Relaxed point defects in GaAlAsP (R3m)

Each is one defect in a periodic cell, named by the atoms that it adds and removes. Nearby atoms may have rearranged, and its site needn't be the most stable one. Unless it was free, the lattice is the bulk crystal's, which may come from another functional.

Be in place of one Al atom (Al11As12BeGa12P12, charge +1), relaxed in r2SCAN:
48
Lattice="-7.8749 2.2733 -6.4313 -1.9687 -7.9565 -6.4313 -9.8437 1.1366 6.4313" pbc="T T T"
Al -9.869 -3.347 -9.778
As -11.856 -4.495 -9.004
As -7.922 -4.549 -8.928
Ga -16.135 -4.302 -6.7
Ga -7.499 -4.271 -6.598
Ga -11.774 -4.249 -6.634
Ga -9.854 -1.069 -6.45
Ga -7.904 2.241 -6.38
P -5.879 -5.66 -5.68
P -15.73 -2.254 -5.689
P -7.868 -2.183 -5.654
P -11.824 -2.141 -5.663
P -9.868 1.151 -5.63
P -10.664 -5.923 -5.397
Be -10.042 -5.709 -3.281
Al -5.993 -5.623 -3.311
Al -15.735 -2.306 -3.317
Al -11.779 -2.284 -3.283
Al -7.93 -2.301 -3.272
Al -3.926 -2.255 -3.3
Al -9.847 1.129 -3.272
Al -5.868 1.095 -3.255
Al -13.782 1.16 -3.287
Al -13.605 -5.742 -3.192
As -8.055 -6.719 -2.65
As -9.857 -3.581 -2.563
As -13.764 -3.427 -2.475
As -5.911 -3.365 -2.463
As -1.963 -3.386 -2.451
As -15.727 -0.033 -2.465
As -3.863 0.019 -2.466
As -11.812 0.004 -2.437
As -7.878 -0.008 -2.436
Ga -9.864 -3.499 -0.121
Ga -13.723 -3.375 -0.029
Ga -5.919 -3.321 -0.024
Ga -11.685 -0.115 -0.004
Ga -7.995 -0.057 0.022
Ga -15.683 0.024 -0.026
Ga -3.948 0.007 -0.015
P -11.805 -4.567 0.74
P -9.834 -1.335 0.769
P -13.735 -1.106 0.768
P -5.945 -1.066 0.77
P -15.737 2.265 0.807
P -11.024 1.987 0.941
Al -9.823 -1.145 3.146
As -9.704 1.09 4.094

Be in place of one Al atom (Al24As25BeGa25P25, charge -1), relaxed in r2SCAN:
100
Lattice="-9.8437 -5.6832 6.4313 0 11.3665 6.4313 -9.8437 5.6832 -6.4313" pbc="T T T"
Al -7.879 4.549 -3.296
Al -11.807 4.55 -3.296
Al -9.844 7.952 -3.296
As -13.782 3.41 -2.454
As -5.903 3.41 -2.457
As -9.843 10.234 -2.457
As -9.844 3.414 -2.436
As -11.81 6.819 -2.436
As -7.88 6.818 -2.437
Ga -7.883 0.007 -0.008
Ga -13.773 3.414 0.009
Ga -5.913 3.414 0.006
Ga -9.842 3.461 0.035
Ga -11.768 6.795 0.036
Ga -7.919 6.793 0.036
Ga -3.948 6.825 -0.007
Ga -9.844 10.221 0.007
Ga -5.908 10.218 -0.006
P -15.751 2.273 0.765
P -11.805 2.274 0.764
P -7.879 2.275 0.765
P -3.935 2.272 0.763
P -13.778 5.689 0.764
P -5.911 5.686 0.764
P -11.813 9.088 0.766
P -7.875 9.086 0.765
P -9.843 12.505 0.764
P -9.843 5.683 0.907
Al -13.777 -1.126 3.127
Al -9.844 -1.132 3.113
Al -5.908 -1.128 3.126
Al -15.755 2.272 3.14
Al -11.803 2.333 3.139
Al -7.885 2.333 3.139
Al -3.933 2.273 3.137
Al -17.709 5.683 3.127
Al -13.728 5.666 3.139
Be -9.846 5.679 3.111
Al -5.958 5.666 3.139
Al -1.976 5.684 3.125
Al -15.749 9.094 3.113
Al -11.767 9.054 3.14
Al -7.919 9.056 3.14
Al -3.938 9.094 3.113
Al -13.775 12.498 3.127
Al -9.843 12.507 3.138
Al -5.911 12.497 3.125
As -11.687 4.624 3.913
As -8 4.623 3.911
As -9.844 7.807 3.912
As -11.81 -2.273 3.972
As -7.877 -2.273 3.971
As -9.844 1.141 3.961
As -13.769 1.153 3.97
As -5.918 1.151 3.969
As -15.732 4.552 3.971
As -3.953 4.553 3.969
As -17.72 7.961 3.972
As -13.781 7.958 3.962
As -5.906 7.958 3.962
As -1.967 7.962 3.971
As -11.807 11.349 3.969
As -15.753 11.368 3.971
As -7.879 11.35 3.968
As -3.934 11.368 3.971
Ga -11.812 -2.268 6.429
Ga -7.874 -2.269 6.429
Ga -9.843 1.143 6.416
Ga -5.898 1.144 6.424
Ga -3.935 4.536 6.424
Ga -11.801 4.554 6.356
Ga -7.885 4.553 6.353
Ga -9.845 7.944 6.354
Ga -17.714 7.954 6.43
Ga -13.776 7.954 6.417
Ga -5.909 7.955 6.418
Ga -1.971 7.954 6.429
Ga -15.745 11.365 6.429
Ga -11.802 11.37 6.424
Ga -3.94 11.365 6.429
P -9.842 -3.409 7.194
P -11.814 0.006 7.187
P -7.872 0.005 7.189
P -13.768 3.418 7.174
P -9.843 3.417 7.175
P -5.918 3.419 7.175
P -15.746 6.815 7.188
P -11.808 6.818 7.176
P -7.879 6.818 7.173
P -3.939 6.815 7.189
P -17.717 10.23 7.194
P -13.776 10.23 7.189
P -9.842 10.214 7.175
P -5.911 10.23 7.189
P -1.967 10.23 7.194
Al -9.843 3.411 9.539
Al -11.812 6.822 9.54
Al -7.873 6.822 9.538
As -9.842 5.686 10.398
Ga -9.842 5.684 12.854
